Relaxed structures from a DFT study of interstitial H near the interface of amorphous SiO2 on amorphous InGaZnO4

They can include metastable forms and reference structures, such as a clean host or a free molecule. Learned potentials proposed many of the starting structures, and made any amorphous part.

A periodic cell (Ga20HIn20O150Si35Zn20, charge -1), relaxed in HSE06:
246
Lattice="11 0 0 0 11 0 0 0 26.3236" pbc="T T T"
O 6.844 4.577 0.029
Si 9.277 10.112 0.086
O 4.693 10.347 0.092
O 7.585 9.993 0.174
O 9.697 0.59 0.398
O 6.657 1.923 0.364
Zn 8.789 2.189 0.631
O 4.605 3.804 0.558
Zn 0.432 5.823 0.634
O 1.554 7.497 0.564
Ga 6.234 0.188 0.728
O 2.137 2.515 0.763
O 2.054 10.458 0.847
In 5.393 5.825 0.975
O 9.534 6.069 1.065
O 6.704 7.445 1.119
O 9.983 9.086 1.154
Ga 0.922 8.784 1.944
Zn 2.982 3.901 2.017
In 8.66 7.641 1.955
In 1.863 1.036 2.25
O 9.03 3.24 2.224
O 1.032 4.758 2.235
O 6.042 10.843 2.495
O 4.309 5.433 2.713
Zn 4.588 9.457 2.748
Ga 10.661 3.644 2.923
O 2.658 8.515 2.881
O 10.914 7.55 3.125
O 5.982 2.894 3.223
O 0.715 10.311 3.172
O 0.42 2.048 3.381
O 3.471 10.979 3.365
O 3.115 2.568 3.478
Zn 7.848 2.552 3.561
O 8.159 8.618 3.704
Zn 3.622 7.038 3.765
Ga 5.552 4.56 3.853
Zn 0.763 5.963 3.934
Zn 7.377 10.364 3.922
In 5.003 1.257 4.034
O 7.014 5.671 3.969
O 5.109 8.244 4.217
Ga 2.204 9.9 4.223
O 8.545 0.883 4.315
O 10.323 4.594 4.534
In 10.631 0.656 4.742
Zn 6.803 7.46 4.872
In 9.936 8.235 4.854
O 2.389 6.184 4.957
Ga 2.562 2.252 5.223
O 6.059 10.905 5.263
O 1.766 0.601 5.451
O 4.766 4.661 5.514
In 8.386 5.036 5.465
O 7.306 3.233 5.604
O 2.674 9.032 5.746
O 10.701 9.849 5.782
O 8.564 7.056 5.911
O 4.27 1.968 5.95
Zn 4.952 9.345 5.959
O 0.154 7.038 6.17
O 10.109 1.958 6.344
O 1.866 3.619 6.267
Ga 3.129 5.038 6.308
In 7.95 1.357 6.437
Zn 10.883 3.751 6.373
Ga 1.848 7.59 6.584
Ga 5.631 3.579 6.8
O 6.181 7.976 6.879
O 8.271 10.453 7.146
O 9.443 4.842 7.338
In 2.052 10.539 7.327
O 2.891 6.385 7.503
Ga 10.021 6.669 7.619
O 4.242 10.233 7.577
Ga 4.554 1.042 7.699
O 6.173 1.918 7.654
O 6.639 4.952 7.703
Ga 7.506 8.912 7.728
Zn 10.083 9.877 7.672
O 4.01 3.969 7.957
O 1.545 8.656 8.198
O 2.791 1.354 8.256
O 0.35 0.092 8.43
Zn 10.407 1.755 8.364
Zn 5.766 6.666 8.392
O 9.152 8.161 8.379
O 8.492 2.219 8.527
Ga 2.419 3.118 8.536
O 0.583 3.351 8.747
Ga 7.982 4.044 8.668
O 0.335 6.235 8.904
O 4.383 7.667 9.418
O 6.861 9.302 9.409
In 2.321 6.998 9.483
Ga 6.831 1.532 9.588
O 5.087 0.776 9.688
In 4.788 9.671 9.735
Ga 10.841 4.713 9.793
Zn 4.814 4.123 9.924
O 6.626 3.391 9.989
O 8.987 4.858 10.004
Zn 0.905 9.682 9.994
O 3.101 3.096 10.334
O 6.477 6.445 10.421
O 2.807 10.134 10.49
O 10.092 10.169 10.538
O 3.664 5.628 10.713
In 8.459 8.942 10.675
In 3.043 1.121 10.839
O 7.773 0.836 11.036
O 1.402 8.041 11.145
Ga 7.94 5.767 11.297
Ga 4.892 6.968 11.27
O 9.86 2.546 11.409
O 0.76 5.013 11.354
Ga 10.306 0.738 11.543
O 1.118 0.983 11.724
O 9.123 7.131 11.677
O 4.697 8.844 11.821
In 7.816 2.769 11.95
Zn 2.624 4.308 11.864
O 5.693 2.397 12.385
In 0.293 6.808 12.451
O 7.458 9.129 12.495
O 7.397 4.667 12.64
In 2.701 9.088 12.643
Zn 0.005 3.596 12.653
O 3.582 0.863 12.893
H 1.78 3.181 12.928
Zn 7.785 0.066 12.996
O 4.922 6.822 13.2
O 9.801 10.821 13.151
O 2.304 7.024 13.422
Si 5.075 1.308 13.466
O 3.703 4.648 13.48
Ga 5.716 8.983 13.471
O 5.926 10.921 13.521
O 10.375 5.29 13.614
Zn 8.535 7.89 13.583
O 10.444 8.282 13.714
In 1.676 1.376 13.815
O 1.281 10.169 13.842
O 8.139 1.899 13.923
In 5.694 3.985 13.979
Si 3.605 6.2 13.967
O 10.764 2.326 14.135
Si 10.708 9.829 14.081
O 4.058 9.181 14.519
O 6.834 8.01 14.692
O 5.037 2.195 14.79
Si 9.352 2.344 14.906
Si 9.768 5.261 15.108
O 6.267 5.354 15.324
O 8.678 6.469 15.283
O 9.038 3.864 15.4
O 3.575 6.119 15.599
Si 7.059 6.681 15.614
O 10.155 10.007 15.597
O 2.089 1.74 15.741
O 10.981 5.511 16.132
Si 4.125 9.648 16.084
O 9.517 1.469 16.252
O 5.332 10.697 16.251
O 2.783 10.359 16.631
Si 9.383 10.927 16.677
O 7.805 10.641 16.751
O 4.42 3.875 16.891
Si 2.474 0.921 17.033
Si 3.66 5.295 16.996
O 4.504 8.439 17.071
O 6.821 7.106 17.163
Si 6.411 0.246 17.294
O 6.29 1.864 17.37
O 2.149 5.038 17.548
Si 0.582 5.424 17.605
Si 4.912 2.629 17.795
O 3.74 1.532 17.853
Si 5.436 7.447 17.925
O 1.291 0.956 18.139
O 4.504 6.138 18.103
O 10.025 10.65 18.13
O 0.431 6.896 18.28
O 10.716 4.381 18.493
O 6.203 10.69 18.808
Si 10.985 0.628 18.983
O 10.11 1.95 19.312
O 5.223 3.188 19.298
O 5.869 8.119 19.344
O 2.461 7.984 19.606
Si 0.995 7.3 19.722
Si 10.4 3.454 19.773
Si 5.759 9.638 19.926
O 4.199 9.831 20.325
O 0.402 10.947 20.38
O 3.108 4.154 20.505
O 0.03 8.348 20.485
Si 4.684 3.871 20.628
O 1.135 5.967 20.615
O 0.687 3.41 20.749
O 9.149 4.013 20.663
O 5.362 5.319 20.906
Si 3.219 8.682 20.858
Si 1.709 4.569 21.152
Si 0.55 9.654 21.305
O 6.579 9.854 21.295
O 3.977 7.529 21.708
O 2.084 9.391 21.76
O 4.958 2.954 21.935
Si 4.999 6.349 22.091
Si 8.804 3.957 22.24
O 7.518 3.029 22.518
O 6.403 6.997 22.507
O 1.849 4.745 22.746
O 10.731 9.865 22.659
O 8.839 8.068 22.827
Si 6.668 10.394 22.826
O 8.504 5.437 22.864
O 6.012 0.861 22.986
Si 6.074 2.461 22.987
O 10.112 3.451 23.041
O 8.256 10.624 23.099
Si 7.835 6.872 23.196
O 4.338 5.499 23.33
Si 9.366 9.502 23.391
Si 2.887 5.051 23.927
O 6.036 9.386 23.895
O 5.74 2.997 24.487
Si 10.514 3.488 24.611
O 2.917 3.683 24.806
O 2.384 6.344 24.778
O 7.614 6.892 24.813
O 0.67 2.394 24.882
O 9.648 9.453 24.973
O 2.905 0.924 25.146
O 2.801 9.093 25.122
O 10.85 4.977 25.204
O 9.086 3.231 25.369
Si 2.186 2.375 25.468
In 8.678 5.305 25.733
In 6.217 8.435 25.652
Si 2.751 7.585 25.756
Si 3.103 10.491 25.934
Si 5.902 3.259 26.076
O 4.31 7.309 26.232

A periodic cell (Ga20HIn20O150Si35Zn20, charge -1), relaxed in HSE06:
246
Lattice="11 0 0 0 11 0 0 0 26.3236" pbc="T T T"
O 6.877 4.566 0.022
O 4.768 10.34 -0.001
Si 9.314 10.084 0.113
O 7.625 9.977 0.189
O 9.751 0.56 0.418
O 6.706 1.903 0.379
O 4.641 3.774 0.545
Zn 8.835 2.161 0.603
Zn 0.437 5.802 0.636
O 1.546 7.501 0.554
Ga 6.268 0.17 0.73
O 2.162 2.523 0.734
O 2.161 10.492 0.831
In 5.386 5.801 0.955
O 9.534 6.044 1.034
O 6.672 7.437 1.12
O 9.987 9.046 1.185
In 8.632 7.595 1.927
Zn 2.957 3.887 2.026
Ga 0.904 8.697 1.981
In 1.895 1.014 2.224
O 9.024 3.207 2.205
O 1.023 4.727 2.228
O 6.024 10.774 2.48
O 4.292 5.388 2.689
Zn 4.585 9.389 2.774
Ga 10.66 3.598 2.901
O 2.675 8.461 2.88
O 10.918 7.474 3.126
O 0.728 10.251 3.143
O 5.959 2.813 3.187
O 0.41 1.986 3.321
O 3.483 10.929 3.385
O 3.094 2.52 3.464
Zn 7.83 2.485 3.513
O 8.137 8.549 3.681
Ga 5.526 4.481 3.817
Zn 3.618 6.978 3.779
O 6.986 5.587 3.929
Zn 7.371 10.291 3.883
In 5.01 1.192 4.05
Zn 0.743 5.898 3.989
Ga 2.204 9.859 4.215
O 8.528 0.816 4.265
O 5.107 8.183 4.262
O 10.321 4.507 4.525
In 10.615 0.604 4.68
In 9.912 8.169 4.831
Zn 6.8 7.37 4.873
O 2.398 6.106 4.958
Ga 2.533 2.188 5.206
O 6.096 10.842 5.268
O 1.723 0.538 5.434
In 8.367 4.921 5.412
O 4.744 4.552 5.476
O 7.275 3.131 5.571
O 2.61 8.985 5.742
O 8.552 6.936 5.829
O 10.554 9.828 5.758
O 4.226 1.864 5.938
Zn 4.993 9.279 5.993
O 0.165 6.98 6.107
O 10.095 1.86 6.31
O 1.848 3.555 6.256
Ga 3.134 4.965 6.316
In 7.933 1.252 6.393
Zn 10.864 3.654 6.392
Ga 1.851 7.521 6.585
Ga 5.613 3.501 6.783
O 6.182 7.905 6.945
O 9.414 4.76 7.291
In 1.982 10.467 7.319
O 8.152 10.461 7.394
O 2.974 6.365 7.48
Ga 9.997 6.585 7.532
O 6.127 1.812 7.611
O 4.202 10.133 7.581
Ga 4.497 0.948 7.679
O 6.602 4.875 7.669
Zn 10.022 9.816 7.66
O 3.984 3.909 7.917
Ga 7.501 8.806 7.856
O 2.74 1.267 8.248
O 9.19 8.091 8.238
O 1.538 8.588 8.209
Zn 10.376 1.651 8.347
Zn 5.639 6.583 8.39
O 8.484 2.18 8.452
Ga 2.396 3.048 8.519
O 0.303 10.979 8.47
Ga 7.952 3.986 8.634
O 0.544 3.258 8.72
O 0.349 6.098 8.758
Ga 6.817 1.417 9.429
In 2.251 6.888 9.464
O 4.312 7.599 9.523
O 6.799 9.063 9.545
O 5.03 0.669 9.655
Ga 10.777 4.664 9.717
In 4.748 9.574 9.739
O 6.626 3.241 9.933
Zn 4.838 4.131 9.947
O 8.921 4.881 9.948
Zn 0.851 9.484 10.072
O 3.126 3.054 10.277
O 6.138 5.961 10.403
O 3.429 5.557 10.726
O 2.847 10.059 10.711
O 10.165 10.202 10.739
In 3.105 1.107 10.845
O 7.649 0.621 10.869
In 8.262 9.439 10.958
O 1.343 7.857 11.085
Ga 7.807 5.781 11.211
O 0.583 4.866 11.336
Ga 4.73 6.791 11.338
O 9.721 2.461 11.407
O 8.598 7.346 11.61
Ga 10.452 0.778 11.658
O 1.211 1.215 11.786
In 7.694 2.595 11.831
Zn 2.439 4.216 11.836
O 4.915 8.583 12.041
O 5.643 2.413 12.302
Zn 10.553 3.814 12.58
O 7.479 4.566 12.563
In 0.679 6.761 12.691
In 2.965 9.453 12.82
O 3.689 0.669 12.909
H 2.728 2.988 12.986
O 7.703 9.457 12.971
O 4.582 5.86 13.159
O 9.964 0.021 13.344
Si 5.075 1.406 13.467
O 2.003 5.22 13.543
Zn 8.65 7.782 13.526
O 10.168 5.542 13.601
O 2.528 7.596 13.641
O 10.565 8.372 13.626
Ga 5.912 9.169 13.579
O 6.042 0.132 13.721
Zn 7.991 0.216 13.744
In 1.789 1.622 13.86
In 5.818 4.172 13.878
O 1.384 10.352 13.933
O 8.255 2.107 14.031
Si 3.206 6.171 14.033
O 10.896 2.655 14.073
Si 10.847 9.883 14.129
O 6.687 7.688 14.447
O 4.284 9.337 14.611
O 4.911 2.461 14.664
Si 9.538 2.529 14.947
Si 9.809 5.436 15.174
O 8.711 6.618 15.436
O 6.458 5.194 15.48
O 9.208 3.997 15.557
O 3.576 5.966 15.6
Si 7.058 6.641 15.619
O 10.261 9.963 15.659
O 2.084 1.861 15.843
O 0.096 5.72 16.102
O 9.825 1.515 16.172
Si 4.197 9.744 16.174
O 5.444 10.721 16.415
O 2.84 10.476 16.627
O 7.94 10.847 16.625
Si 9.551 0.005 16.662
O 4.441 3.87 16.997
Si 2.517 1.01 17.099
Si 3.662 5.268 17.056
O 6.75 7.251 17.087
O 4.408 8.489 17.148
Si 6.569 0.322 17.357
O 6.367 1.926 17.425
O 2.152 5.05 17.62
Si 0.617 5.554 17.606
O 3.815 1.547 17.927
Si 4.98 2.652 17.888
Si 5.402 7.504 17.932
O 4.514 6.169 18.109
O 1.366 0.994 18.242
O 10.07 10.754 18.162
O 0.548 7.03 18.28
O 10.66 4.56 18.464
O 6.492 10.705 18.856
Si 0.012 0.739 19.035
O 10.14 2.085 19.256
O 5.909 8.154 19.337
O 5.321 3.202 19.381
O 2.586 8.125 19.604
Si 10.393 3.595 19.732
Si 1.131 7.422 19.718
Si 5.911 9.669 19.939
O 4.358 9.95 20.322
O 0.337 0.083 20.47
O 3.142 4.129 20.493
O 0.157 8.456 20.487
O 1.293 6.08 20.591
O 0.688 3.55 20.686
Si 4.72 3.908 20.675
O 9.15 4.11 20.657
O 5.339 5.388 20.913
Si 3.334 8.832 20.857
Si 1.766 4.642 21.121
Si 0.625 9.764 21.333
O 6.728 9.819 21.313
O 4.051 7.662 21.73
O 2.192 9.589 21.715
O 4.987 3.009 21.991
Si 5.025 6.431 22.101
Si 8.838 3.995 22.241
O 7.557 3.059 22.502
O 6.461 7.018 22.496
O 1.886 4.785 22.718
O 10.835 9.853 22.718
O 8.904 8.078 22.844
Si 6.772 10.402 22.832
O 6.095 0.867 22.923
O 8.543 5.453 22.923
Si 6.13 2.467 22.988
O 10.154 3.463 23.01
O 8.354 10.643 23.133
Si 7.875 6.904 23.22
O 4.351 5.585 23.335
Si 9.449 9.502 23.424
Si 2.905 5.093 23.917
O 6.121 9.399 23.889
O 5.802 2.959 24.498
Si 10.555 3.479 24.584
O 0.723 2.395 24.837
O 2.951 3.719 24.784
O 2.37 6.372 24.765
O 7.632 6.918 24.83
O 9.709 9.427 25.005
O 2.97 0.951 25.108
O 2.82 9.107 25.105
O 10.877 4.965 25.19
O 9.127 3.202 25.336
Si 2.235 2.393 25.442
In 8.699 5.284 25.689
In 6.207 8.451 25.659
Si 2.749 7.604 25.751
Si 3.164 10.513 25.895
Si 5.949 3.237 26.085
O 4.303 7.306 26.227

A periodic cell (Ga20HIn20O150Si35Zn20, net moment 1 μB), relaxed in HSE06:
246
Lattice="11 0 0 0 11 0 0 0 26.3236" pbc="T T T"
O 6.87 4.58 0.008
O 4.764 10.347 0.006
Si 9.316 10.095 0.101
O 7.625 9.995 0.176
O 9.764 0.568 0.403
O 6.714 1.921 0.399
O 1.557 7.511 0.529
Zn 8.847 2.167 0.578
O 4.641 3.783 0.566
Zn 0.447 5.818 0.591
Ga 6.272 0.182 0.722
O 2.161 2.515 0.723
O 2.149 10.473 0.82
In 5.396 5.826 0.947
O 9.547 6.062 1.011
O 6.669 7.471 1.121
O 9.995 9.062 1.177
In 8.634 7.607 1.908
Ga 0.921 8.732 1.933
Zn 3.001 3.888 1.981
In 1.91 1.02 2.206
O 9.065 3.233 2.17
O 1.059 4.746 2.191
O 6.039 10.8 2.481
O 4.313 5.42 2.694
Zn 4.604 9.404 2.736
Ga 10.697 3.618 2.865
O 2.702 8.477 2.858
O 10.963 7.502 3.112
O 0.743 10.273 3.133
O 5.996 2.852 3.204
O 0.457 2.024 3.334
O 3.502 10.95 3.374
O 3.131 2.548 3.451
Zn 7.861 2.507 3.455
O 8.163 8.561 3.679
Ga 5.551 4.521 3.813
Zn 3.657 7.008 3.765
Zn 7.408 10.313 3.845
O 7.013 5.627 3.931
Zn 0.809 5.917 3.892
In 5.031 1.219 4.03
O 8.553 0.854 4.229
Ga 2.229 9.858 4.177
O 5.13 8.234 4.272
O 10.368 4.539 4.501
In 10.629 0.621 4.651
In 9.948 8.168 4.814
Zn 6.835 7.41 4.86
O 2.412 6.147 4.96
Ga 2.538 2.208 5.171
O 6.176 10.912 5.279
O 1.722 0.568 5.426
In 8.419 4.959 5.378
O 4.764 4.578 5.482
O 7.301 3.186 5.616
O 2.606 9.019 5.734
O 10.528 9.855 5.748
O 4.221 1.87 5.926
O 8.583 6.964 5.863
Zn 5.059 9.336 5.97
O 0.183 7.017 6.155
In 7.911 1.247 6.34
O 10.098 1.875 6.304
O 1.873 3.555 6.301
Zn 10.868 3.667 6.311
Ga 3.149 4.981 6.294
Ga 1.891 7.525 6.539
Ga 5.673 3.546 6.765
O 6.214 7.962 6.957
O 9.457 4.789 7.313
In 1.991 10.495 7.271
O 2.984 6.366 7.476
O 8.145 10.538 7.505
Ga 4.502 0.993 7.647
O 6.132 1.85 7.612
Ga 10.014 6.628 7.557
Zn 10.014 9.854 7.621
O 4.233 10.171 7.559
O 6.604 4.921 7.717
O 4.014 3.895 7.939
Ga 7.525 8.845 7.88
O 1.604 8.618 8.224
O 2.755 1.261 8.292
Zn 10.371 1.671 8.308
O 9.212 8.134 8.294
Zn 5.703 6.627 8.375
O 8.495 2.223 8.47
Ga 2.399 3.049 8.462
O 0.313 10.991 8.471
Ga 8.004 4.033 8.599
O 0.57 3.246 8.776
O 0.352 6.173 8.874
Ga 6.842 1.464 9.393
In 2.306 6.946 9.43
O 4.361 7.626 9.518
O 6.808 9.073 9.587
O 5.054 0.706 9.681
Ga 10.816 4.651 9.712
In 4.74 9.62 9.663
Zn 4.849 4.094 9.839
O 6.644 3.293 9.943
Zn 0.889 9.583 9.95
O 8.979 4.865 9.97
O 3.108 3.053 10.301
O 6.319 6.133 10.448
O 3.531 5.583 10.668
O 2.842 10.069 10.723
In 3.095 1.091 10.841
O 10.237 10.215 10.819
O 7.693 0.7 10.863
In 8.278 9.609 10.897
O 1.376 7.972 11.145
Ga 7.949 5.83 11.215
Ga 4.83 6.794 11.311
O 9.784 2.49 11.436
O 0.601 4.91 11.392
Zn 2.445 4.298 11.614
Ga 10.47 0.805 11.709
O 8.962 7.274 11.714
In 7.761 2.679 11.765
O 1.211 1.353 11.903
O 4.766 8.526 12.096
In 0.097 6.875 12.335
O 5.77 2.515 12.374
O 7.655 4.631 12.586
Zn 10.649 3.741 12.658
In 2.699 8.931 12.669
O 3.573 1.075 12.933
O 7.516 9.505 12.85
O 4.699 5.858 13.153
O 9.909 0.009 13.383
O 2.25 6.923 13.444
Si 5.022 1.58 13.486
O 2.704 4.278 13.619
Zn 8.47 7.908 13.56
Ga 5.731 9.229 13.586
Zn 7.856 0.26 13.674
O 10.324 5.438 13.663
O 10.396 8.345 13.714
O 5.875 0.216 13.763
In 6.034 4.248 13.867
O 1.325 10.134 13.856
In 1.675 1.287 13.955
O 8.237 2.115 14.026
H 3.335 3.617 14.034
Si 3.292 5.84 14
O 10.915 2.565 14.164
Si 10.748 9.837 14.166
O 6.668 7.81 14.513
O 4.765 2.73 14.598
O 4.059 9.236 14.554
Si 9.505 2.508 14.981
Si 9.816 5.43 15.194
O 8.693 6.61 15.38
O 9.179 3.994 15.546
O 6.415 5.278 15.532
O 3.533 5.821 15.587
Si 7.056 6.71 15.659
O 10.274 9.991 15.715
O 2.171 1.788 15.819
Si 4.074 9.638 16.14
O 9.72 1.511 16.229
O 0.068 5.71 16.153
O 5.349 10.601 16.341
O 2.744 10.385 16.649
O 7.859 10.779 16.554
Si 9.462 10.99 16.694
Si 2.471 0.929 17.126
O 4.364 3.771 17.058
Si 3.638 5.191 17.086
O 6.761 7.307 17.128
O 4.337 8.378 17.091
Si 6.473 0.221 17.292
O 6.261 1.825 17.362
O 2.126 5.039 17.653
Si 0.59 5.543 17.657
Si 4.919 2.555 17.938
Si 5.367 7.471 17.935
O 3.752 1.441 17.986
O 4.538 6.097 18.083
O 1.241 0.966 18.165
O 9.935 10.744 18.206
O 0.52 7.022 18.312
O 10.632 4.535 18.488
O 6.421 10.625 18.79
Si 10.932 0.713 19.046
O 10.089 2.068 19.29
O 5.817 8.122 19.35
O 5.31 3.102 19.412
O 2.568 8.111 19.617
Si 1.117 7.401 19.749
Si 10.36 3.577 19.762
Si 5.864 9.644 19.938
O 4.323 9.946 20.34
O 0.338 0.047 20.447
O 3.124 4.07 20.465
O 0.142 8.425 20.524
O 1.298 6.043 20.589
O 0.668 3.521 20.697
Si 4.7 3.862 20.684
O 9.12 4.11 20.673
O 5.306 5.352 20.891
Si 3.315 8.812 20.878
Si 1.763 4.602 21.119
Si 0.613 9.746 21.347
O 6.716 9.825 21.281
O 4.044 7.638 21.73
O 2.176 9.566 21.737
O 4.957 2.997 22.019
Si 5.023 6.404 22.086
Si 8.817 3.988 22.259
O 6.468 6.989 22.449
O 7.53 3.06 22.517
O 1.905 4.751 22.71
O 10.816 9.868 22.721
O 8.894 8.074 22.833
Si 6.756 10.394 22.813
O 6.078 0.856 22.914
Si 6.11 2.455 23.006
O 10.144 3.448 23
O 8.543 5.445 22.95
O 8.335 10.636 23.116
Si 7.864 6.901 23.212
O 4.364 5.565 23.33
Si 9.43 9.499 23.418
Si 2.915 5.08 23.911
O 6.104 9.379 23.855
O 5.783 2.934 24.518
Si 10.554 3.48 24.571
O 2.375 6.369 24.741
O 0.721 2.396 24.826
O 2.958 3.714 24.79
O 7.608 6.926 24.819
O 9.693 9.423 24.997
O 2.963 0.944 25.1
O 2.83 9.108 25.082
O 10.88 4.969 25.165
O 9.123 3.213 25.321
Si 2.231 2.387 25.43
In 6.203 8.464 25.644
In 8.698 5.294 25.672
Si 2.758 7.604 25.724
Si 3.161 10.507 25.884
Si 5.946 3.244 26.097
O 4.31 7.309 26.201
